Relaxed point defects in Co3S4 (Fd-3m)

Each is one defect in a periodic cell, named by the atoms that it adds and removes. Nearby atoms may have rearranged, and its site needn't be the most stable one. Unless it was free, the lattice is the bulk crystal's, which may come from another functional.

One interstitial O atom (Co30OS40), relaxed in r2SCAN with the lattice free:
71
Lattice="-0.0301 -9.4794 0.0397 9.443 -4.7295 4.7131 -4.7636 4.6849 9.4656" pbc="T T T"
S 0.127 -2.445 0.094
Co 1.129 -8.28 1.194
S 0.177 -4.558 2.226
S 2.278 -2.445 2.239
Co 0.012 -2.348 2.347
Co 2.388 -4.706 2.352
S 2.451 -6.973 2.476
S 4.634 -4.831 2.482
S -0.156 -0.098 2.471
Co -1.131 -5.867 3.514
Co 3.556 -10.659 3.598
S 7.215 -9.517 4.534
S 4.596 -6.988 4.619
S 2.469 -4.849 4.61
S -0.136 -2.28 4.601
Co 7.148 -11.748 4.665
Co 2.335 -7.111 4.731
Co 4.731 -4.721 4.739
S -2.283 -0.216 4.67
Co -0.022 -0.019 4.72
S 0.091 -7.237 4.845
S 2.208 -9.37 4.853
S 6.991 -4.542 4.889
S 4.905 -2.458 4.891
Co 5.862 -8.348 5.898
Co 1.127 -3.594 5.898
O 7.521 -11.369 6.529
S 2.197 -7.253 6.982
S 4.75 -4.703 6.987
S -2.512 -2.531 6.975
S 0.083 0.093 6.964
Co -0.057 -7.138 7.101
Co -2.42 -4.782 7.106
Co 7.002 -4.807 7.147
Co 2.329 -0.026 7.066
S 4.558 -9.652 7.221
S 7.188 -7.067 7.175
S -0.169 -4.885 7.21
Co 4.636 -2.452 7.151
S 2.38 -2.279 7.187
S -2.279 2.449 7.187
S 6.712 -2.736 7.542
Co 3.469 -5.976 8.286
Co -1.219 -1.211 8.254
S 2.428 -0.141 9.321
Co 7.051 -7.168 9.441
S -0.169 -7.023 9.356
S -2.319 -4.885 9.362
S 4.495 -2.297 9.386
Co -4.74 -0.012 9.439
Co -2.386 2.345 9.442
Co 4.656 -9.523 9.471
S 4.788 -7.272 9.545
Co -0.067 -4.771 9.464
Co 2.276 -2.394 9.454
S 6.921 -9.398 9.559
S 2.179 -4.652 9.552
S 0.035 -2.515 9.575
S -2.488 0.095 9.56
Co 5.862 -3.587 10.625
Co 1.138 1.149 10.619
S 4.768 -9.391 11.719
S 0.053 -4.66 11.721
S 2.189 -2.501 11.706
Co 4.683 -7.134 11.785
Co 2.311 -4.756 11.79
Co -0.059 -2.405 11.83
S 2.419 -7.022 11.92
S 4.567 -4.878 11.896
Co 3.483 -1.181 13.012
S 4.62 -6.991 14
